Relaxed structures from a DFT study of Co(acac)2 adsorbed on Al/Co-terminated CoAl(110) precovered with 4.4 C2H5 per nm²

They can include metastable forms and reference structures, such as a clean host or a free molecule. Learned potentials proposed many of the starting structures, and made any amorphous part.

A slab (Al56C24Co57H49O4, net moment 0.9 μB), relaxed in rev-vdW-DF2 with the first 56 atoms held:
190
Lattice="13.9062 0 0 -4.6354 11.472 0 0 0 27.5" pbc="T T F"
Al 0 0 6
Al 6.953 0 6
Co 4.635 0.819 6
Co 11.589 0.819 6
Al 2.318 1.639 6
Al 9.271 1.639 6
Co 0 2.458 6
Co 6.953 2.458 6
Al 4.635 3.278 6
Al 11.589 3.278 6
Co 2.318 4.097 6
Co 9.271 4.097 6
Al 0 4.917 6
Al 6.953 4.917 6
Co -2.318 5.736 6
Co 4.635 5.736 6
Al 2.318 6.555 6
Al 9.271 6.555 6
Co 0 7.375 6
Co 6.953 7.375 6
Al -2.318 8.194 6
Al 4.635 8.194 6
Co 2.318 9.014 6
Co 9.271 9.014 6
Al 0 9.833 6
Al 6.953 9.833 6
Co -2.318 10.653 6
Co 4.635 10.653 6
Al 3.477 0 8.007
Al 10.43 0 8.007
Co 1.159 0.819 8.007
Co 8.112 0.819 8.007
Al 5.794 1.639 8.007
Al 12.747 1.639 8.007
Co 3.477 2.458 8.007
Co 10.43 2.458 8.007
Al 1.159 3.278 8.007
Al 8.112 3.278 8.007
Co -1.159 4.097 8.007
Co 5.794 4.097 8.007
Al 3.477 4.917 8.007
Al 10.43 4.917 8.007
Co 1.159 5.736 8.007
Co 8.112 5.736 8.007
Al -1.159 6.555 8.007
Al 5.794 6.555 8.007
Co 3.477 7.375 8.007
Co 10.43 7.375 8.007
Al 1.159 8.194 8.007
Al 8.112 8.194 8.007
Co -1.159 9.014 8.007
Co 5.794 9.014 8.007
Al -3.477 9.833 8.007
Al 3.477 9.833 8.007
Co 1.159 10.653 8.007
Co 8.112 10.653 8.007
Al -0.003 0.006 10.001
Al 6.949 0.009 10.042
Co 4.645 0.824 10
Co 11.58 0.815 10.007
Al 2.312 1.65 10.041
Al 9.267 1.643 10.006
Co 0.007 2.466 10.002
Co 6.947 2.452 10.007
Al 4.632 3.282 10.003
Al 11.582 3.287 10.038
Co 2.309 4.093 10.002
Co 9.264 4.106 10
Al -0.005 4.925 10
Al 6.941 4.923 10.049
Co 4.644 5.742 10.006
Co 11.58 5.747 9.988
Al 2.31 6.565 10.041
Al 9.261 6.564 9.996
Co 0.006 7.382 10.005
Co 6.948 7.372 10.007
Al -2.327 8.21 10.043
Al 4.635 8.199 10.002
Co 2.312 9.007 10.003
Co 9.274 9.029 9.988
Al -0.003 9.837 10
Al 6.948 9.844 10.04
Co -2.327 10.645 10.004
Co 4.648 10.658 10.006
Al 3.393 0.122 11.995
Co 1.037 0.828 12.006
Co 8.15 0.937 12.012
Al 12.668 1.755 12
Co 10.31 2.448 12.02
Co 3.511 2.583 12.009
Al 8.027 3.392 12.023
Co 5.665 4.091 12.018
Co -1.11 4.214 12.012
Al 10.474 4.859 12.027
Al 3.39 5.035 12.003
Co 1.027 5.749 12.007
Co 8.189 5.812 12.034
Al -1.264 6.683 12.004
Co 10.268 7.303 12.02
Co 3.509 7.494 12.005
Al 8.058 8.308 11.988
Co 5.695 9.006 12.011
Co -1.121 9.138 12.011
Al 3.4 9.949 11.996
Co 1.039 10.659 12.001
Co 8.16 10.755 12.008
Al 5.806 1.611 12.094
Al 1.173 3.257 12.095
Al 5.814 6.523 12.089
Al 1.173 8.174 12.097
Al -3.457 9.791 12.091
Al 5.818 11.442 12.103
C 9.59 1.194 13.693
C 4.915 2.796 13.688
C 0.297 4.502 13.668
C 9.181 6.902 13.732
C 4.945 7.73 13.658
C 0.319 9.388 13.68
C -4.302 11.036 13.668
H 0.638 0.659 13.801
H 8.461 1.223 13.842
H 0.651 5.581 13.81
H 8.359 6.059 13.754
H 3.808 7.793 13.787
H 5.261 8.81 13.835
H -0.806 9.463 13.839
H 0.658 10.463 13.832
H 8.481 11.082 13.843
H 9.884 2.275 13.875
H 3.798 2.897 13.86
H 5.286 3.847 13.899
H -0.819 4.589 13.855
H 8.594 7.747 14.165
H 10.577 5.47 14.662
H 4.902 0.926 14.837
H 6.509 1.666 14.754
C 5.433 1.891 14.836
C 10.155 0.396 14.893
H 11.256 0.414 14.911
H 0.504 2.677 14.888
C 0.866 3.717 14.87
H 1.967 3.685 14.862
H 5.102 5.886 14.865
C 10.159 6.473 14.852
C 5.446 6.933 14.884
H 6.544 6.916 14.949
H -2.897 7.166 14.921
H 0.485 7.559 14.906
H 1.964 8.537 14.89
C 0.864 8.593 14.891
H 9.978 9.221 14.884
C -3.699 10.296 14.885
H -2.602 10.395 14.907
H 5.211 10.811 14.871
H 8.146 3.847 15.433
H 9.797 0.827 15.844
H 5.264 2.381 15.807
H 0.563 4.193 15.818
H 9.652 6.451 15.832
H 5.063 7.379 15.818
H 0.558 9.075 15.837
H -4.091 10.719 15.828
H 2.415 1.422 16.34
C 8.287 3.783 16.528
H 8.143 2.732 16.815
H 9.312 4.097 16.759
O 6.071 4.152 17.239
C 7.26 4.645 17.213
C 2.19 1.57 17.408
H 1.132 1.343 17.589
O 3.759 3.318 17.556
C 7.597 5.898 17.738
H 8.636 6.221 17.701
C 2.543 2.977 17.809
Co 4.562 4.923 17.948
H 2.813 0.857 17.97
H 6.549 8.9 18.133
C 6.647 6.769 18.286
C 1.597 3.823 18.398
O 5.394 6.498 18.405
H 0.59 3.444 18.567
O 3.037 5.705 18.609
H 0.629 6.875 18.607
C 1.884 5.149 18.747
H 8.13 8.294 18.712
C 7.045 8.141 18.76
C 0.816 6.048 19.31
H -0.122 5.511 19.488
H 6.696 8.297 19.79
H 1.167 6.498 20.25

A slab (Al56C24Co57H49O4, net moment 0.9 μB), relaxed in rev-vdW-DF2 with the first 56 atoms held:
190
Lattice="13.9062 0 0 -4.6354 11.472 0 0 0 27.5" pbc="T T F"
Al 0 0 6
Al 6.953 0 6
Co 4.635 0.819 6
Co 11.589 0.819 6
Al 2.318 1.639 6
Al 9.271 1.639 6
Co 0 2.458 6
Co 6.953 2.458 6
Al 4.635 3.278 6
Al 11.589 3.278 6
Co 2.318 4.097 6
Co 9.271 4.097 6
Al 0 4.917 6
Al 6.953 4.917 6
Co -2.318 5.736 6
Co 4.635 5.736 6
Al 2.318 6.555 6
Al 9.271 6.555 6
Co 0 7.375 6
Co 6.953 7.375 6
Al -2.318 8.194 6
Al 4.635 8.194 6
Co 2.318 9.014 6
Co 9.271 9.014 6
Al 0 9.833 6
Al 6.953 9.833 6
Co -2.318 10.653 6
Co 4.635 10.653 6
Al 3.477 0 8.007
Al 10.43 0 8.007
Co 1.159 0.819 8.007
Co 8.112 0.819 8.007
Al 5.794 1.639 8.007
Al 12.747 1.639 8.007
Co 3.477 2.458 8.007
Co 10.43 2.458 8.007
Al 1.159 3.278 8.007
Al 8.112 3.278 8.007
Co -1.159 4.097 8.007
Co 5.794 4.097 8.007
Al 3.477 4.917 8.007
Al 10.43 4.917 8.007
Co 1.159 5.736 8.007
Co 8.112 5.736 8.007
Al -1.159 6.555 8.007
Al 5.794 6.555 8.007
Co 3.477 7.375 8.007
Co 10.43 7.375 8.007
Al 1.159 8.194 8.007
Al 8.112 8.194 8.007
Co -1.159 9.014 8.007
Co 5.794 9.014 8.007
Al -3.477 9.833 8.007
Al 3.477 9.833 8.007
Co 1.159 10.653 8.007
Co 8.112 10.653 8.007
Al -0.003 0.006 10.001
Al 6.949 0.009 10.041
Co 4.645 0.824 10
Co 11.579 0.815 10.007
Al 2.312 1.649 10.041
Al 9.267 1.643 10.006
Co 0.007 2.466 10.002
Co 6.946 2.452 10.007
Al 4.631 3.282 10.003
Al 11.582 3.287 10.038
Co 2.308 4.092 10.002
Co 9.264 4.106 10
Al -0.005 4.924 10
Al 6.941 4.923 10.049
Co 4.644 5.742 10.005
Co 11.579 5.747 9.988
Al 2.309 6.564 10.041
Al 9.261 6.564 9.997
Co 0.005 7.382 10.005
Co 6.947 7.372 10.007
Al -2.327 8.21 10.044
Al 4.635 8.199 10.002
Co 2.311 9.006 10.003
Co 9.274 9.028 9.988
Al -0.003 9.837 9.999
Al 6.947 9.844 10.04
Co -2.327 10.645 10.004
Co 4.648 10.658 10.006
Al 3.392 0.121 11.994
Co 1.036 0.827 12.006
Co 8.149 0.937 12.013
Al 12.667 1.754 12
Co 10.309 2.449 12.02
Co 3.509 2.583 12.008
Al 8.026 3.391 12.023
Co 5.664 4.09 12.019
Co -1.11 4.214 12.013
Al 10.473 4.859 12.027
Al 3.389 5.035 12.003
Co 1.027 5.749 12.007
Co 8.187 5.812 12.033
Al -1.266 6.683 12.005
Co 10.267 7.302 12.023
Co 3.508 7.494 12.004
Al 8.056 8.308 11.988
Co 5.694 9.006 12.011
Co -1.121 9.138 12.011
Al 3.4 9.949 11.996
Co 1.038 10.658 12.001
Co 8.159 10.755 12.008
Al 5.805 1.611 12.094
Al 1.172 3.257 12.095
Al 5.813 6.522 12.089
Al 1.171 8.174 12.096
Al -3.457 9.79 12.09
Al 5.817 11.442 12.103
C 9.588 1.194 13.692
C 4.908 2.792 13.689
C 0.297 4.502 13.669
C 9.177 6.897 13.734
C 4.942 7.731 13.655
C 0.318 9.387 13.679
C -4.304 11.034 13.668
H 0.635 0.655 13.807
H 8.458 1.225 13.84
H 0.652 5.581 13.81
H 8.35 6.057 13.751
H 3.804 7.795 13.785
H 5.259 8.81 13.832
H -0.806 9.465 13.839
H 0.659 10.463 13.831
H 8.478 11.079 13.843
H 9.883 2.275 13.874
H 3.79 2.897 13.856
H 5.281 3.839 13.907
H -0.819 4.591 13.856
H 8.593 7.743 14.166
H 10.561 5.455 14.666
H 4.875 0.915 14.825
H 6.487 1.644 14.759
C 5.412 1.876 14.835
C 10.15 0.396 14.893
H 11.252 0.411 14.912
H 0.494 2.679 14.891
C 0.864 3.717 14.871
H 1.965 3.677 14.862
H 5.097 5.886 14.862
C 10.146 6.458 14.858
C 5.441 6.933 14.881
H 6.54 6.916 14.947
H 10.998 7.148 14.937
H 0.482 7.56 14.906
H 1.963 8.535 14.889
C 0.863 8.594 14.891
H 9.994 9.207 14.861
C -3.701 10.285 14.88
H -2.607 10.401 14.913
H 5.202 10.812 14.873
H 8.047 3.874 15.413
H 9.794 0.831 15.844
H 5.238 2.36 15.807
H 0.565 4.196 15.819
H 9.632 6.432 15.835
H 5.058 7.38 15.815
H 0.559 9.076 15.836
H -4.108 10.687 15.825
H 2.36 1.376 16.314
C 8.194 3.804 16.507
H 9.216 4.13 16.737
H 8.066 2.749 16.788
O 5.978 4.137 17.235
C 7.16 4.648 17.203
C 2.131 1.503 17.383
O 3.678 3.27 17.55
H 1.075 1.263 17.559
C 7.481 5.903 17.733
H 8.514 6.244 17.684
C 2.469 2.907 17.808
H 2.761 0.788 17.934
Co 4.463 4.879 17.962
H 6.394 8.884 18.154
C 6.523 6.754 18.297
C 1.518 3.728 18.423
O 5.275 6.462 18.428
H 0.518 3.332 18.594
O 2.936 5.623 18.66
H 0.54 6.783 18.746
H 7.985 8.298 18.724
C 1.792 5.049 18.8
C 6.902 8.129 18.775
C 0.721 5.918 19.402
H -0.219 5.373 19.546
H 6.555 8.275 19.808
H 1.065 6.314 20.369

A slab (Al56C24Co57H49O4, net moment 0.9 μB), relaxed in rev-vdW-DF2 with the first 56 atoms held:
190
Lattice="13.9062 0 0 -4.6354 11.472 0 0 0 27.5" pbc="T T F"
Al 0 0 6
Al 6.953 0 6
Co 4.635 0.819 6
Co 11.589 0.819 6
Al 2.318 1.639 6
Al 9.271 1.639 6
Co 0 2.458 6
Co 6.953 2.458 6
Al 4.635 3.278 6
Al 11.589 3.278 6
Co 2.318 4.097 6
Co 9.271 4.097 6
Al 0 4.917 6
Al 6.953 4.917 6
Co -2.318 5.736 6
Co 4.635 5.736 6
Al 2.318 6.555 6
Al 9.271 6.555 6
Co 0 7.375 6
Co 6.953 7.375 6
Al -2.318 8.194 6
Al 4.635 8.194 6
Co 2.318 9.014 6
Co 9.271 9.014 6
Al 0 9.833 6
Al 6.953 9.833 6
Co -2.318 10.653 6
Co 4.635 10.653 6
Al 3.477 0 8.007
Al 10.43 0 8.007
Co 1.159 0.819 8.007
Co 8.112 0.819 8.007
Al 5.794 1.639 8.007
Al 12.747 1.639 8.007
Co 3.477 2.458 8.007
Co 10.43 2.458 8.007
Al 1.159 3.278 8.007
Al 8.112 3.278 8.007
Co -1.159 4.097 8.007
Co 5.794 4.097 8.007
Al 3.477 4.917 8.007
Al 10.43 4.917 8.007
Co 1.159 5.736 8.007
Co 8.112 5.736 8.007
Al -1.159 6.555 8.007
Al 5.794 6.555 8.007
Co 3.477 7.375 8.007
Co 10.43 7.375 8.007
Al 1.159 8.194 8.007
Al 8.112 8.194 8.007
Co -1.159 9.014 8.007
Co 5.794 9.014 8.007
Al -3.477 9.833 8.007
Al 3.477 9.833 8.007
Co 1.159 10.653 8.007
Co 8.112 10.653 8.007
Al 0.001 0 10.001
Al 6.956 0.001 10.047
Co 4.638 0.822 10.004
Co 11.585 0.814 10.008
Al 2.316 1.639 10.038
Al 9.27 1.64 10.008
Co -0.003 2.461 9.988
Co 6.951 2.462 10.008
Al 4.632 3.283 10.006
Al 11.583 3.285 10.038
Co 2.313 4.111 10.001
Co 9.268 4.102 10.005
Al -0.005 4.923 9.992
Al 6.944 4.92 10.046
Co 4.634 5.737 10.013
Co 11.579 5.751 9.975
Al 2.316 6.558 10.049
Al 9.267 6.56 9.991
Co 0 7.374 10.016
Co 6.955 7.368 9.996
Al -2.324 8.202 10.046
Al 4.638 8.194 10.001
Co 2.314 9.002 10.008
Co 9.28 9.024 9.986
Al -0.001 9.829 10.008
Al 6.953 9.842 10.035
Co -2.323 10.637 10.012
Co 4.649 10.654 10.006
Al 3.408 0.085 12.013
Co 1.051 0.791 12.018
Co 8.191 0.91 12.031
Al 12.679 1.761 12.009
Co 10.312 2.443 12.025
Co 3.577 2.497 12.017
Al 1.209 3.195 12.012
Al 8.037 3.383 12.047
Co 5.705 4.047 12.025
Co -1.023 4.201 12.018
Al 10.505 4.847 12.023
Co 1.077 5.659 12.012
Co 8.196 5.802 12.021
Al -1.27 6.626 12.016
Co 10.279 7.28 12.015
Co 3.542 7.448 12.009
Al 8.067 8.301 11.975
Co 5.708 8.994 12
Co -1.101 9.088 12.027
Al 3.418 9.921 12.009
Co 1.056 10.615 12.023
Co 8.171 10.748 12.004
Al 5.859 1.561 12.052
Al 3.414 4.969 12.062
Al 5.837 6.528 12.055
Al 1.2 8.138 12.085
Al -3.448 9.76 12.098
Al 5.835 11.429 12.097
C 9.645 1.21 13.7
C 4.226 3.731 13.692
C -0.332 5.187 13.701
H 0.771 5.603 13.716
H 8.324 6.041 13.713
C 9.194 6.846 13.722
C 5.013 7.766 13.669
C 0.342 9.363 13.678
C -4.313 11.011 13.675
H 0.642 0.625 13.83
H 9.944 2.3 13.85
H 3.882 7.737 13.833
H -0.787 9.39 13.845
H 8.47 11.07 13.836
H 4.01 2.637 13.882
H 5.343 3.783 13.894
H 5.233 8.86 13.854
H 0.642 10.441 13.876
H 8.543 1.218 13.951
H -0.89 6.079 14.087
H 8.631 7.708 14.15
H 10.553 5.373 14.645
H 3.333 5.582 14.601
H 5.862 5.929 14.644
H 11.455 0.511 14.742
H 0.279 3.326 14.718
C 10.36 0.43 14.831
C 3.478 4.508 14.806
C 5.689 7.001 14.836
H 0.704 7.478 14.792
H -2.662 10.095 14.836
H 5.468 10.83 14.831
H 2.476 4.076 14.943
C -0.354 4.209 14.898
C 10.088 6.346 14.878
C 0.939 8.552 14.853
H 2.035 8.652 14.886
C -3.752 10.233 14.889
H 6.672 7.449 15.044
H 9.705 9.234 14.97
H -1.376 3.838 15.069
H 10.903 7.059 15.073
H 3.619 0.429 15.167
H 8.782 3.338 15.592
H 10.061 0.825 15.813
H 4.009 4.439 15.773
H -0.009 4.7 15.828
H 9.51 6.223 15.815
H 5.086 7.086 15.755
H 0.56 8.935 15.813
H -3.972 10.775 15.827
H 5.401 2.912 16.037
H 7.339 4.252 16.114
C 3.763 0.768 16.209
H 3.283 1.751 16.306
C 5.944 2.026 16.359
C 8.031 3.445 16.392
C 5.235 0.83 16.519
C 7.316 2.136 16.597
H 3.269 0.042 16.868
O 1.128 11.191 16.901
O 8.062 1.161 16.992
H 7.15 9.727 16.995
H 1.989 6.562 17.124
H 8.573 3.724 17.308
Co 2.9 10.897 17.305
O 4.683 10.578 17.616
O 2.376 9.17 17.651
C 3.134 8.172 17.945
C 5.232 9.448 17.899
C 6.734 9.481 17.986
C 2.418 6.856 18.096
C 4.525 8.254 18.087
H 5.08 7.351 18.338
H 7.15 8.521 18.317
H 3.088 6.06 18.443
H 7.053 10.277 18.675
H 1.58 6.964 18.799
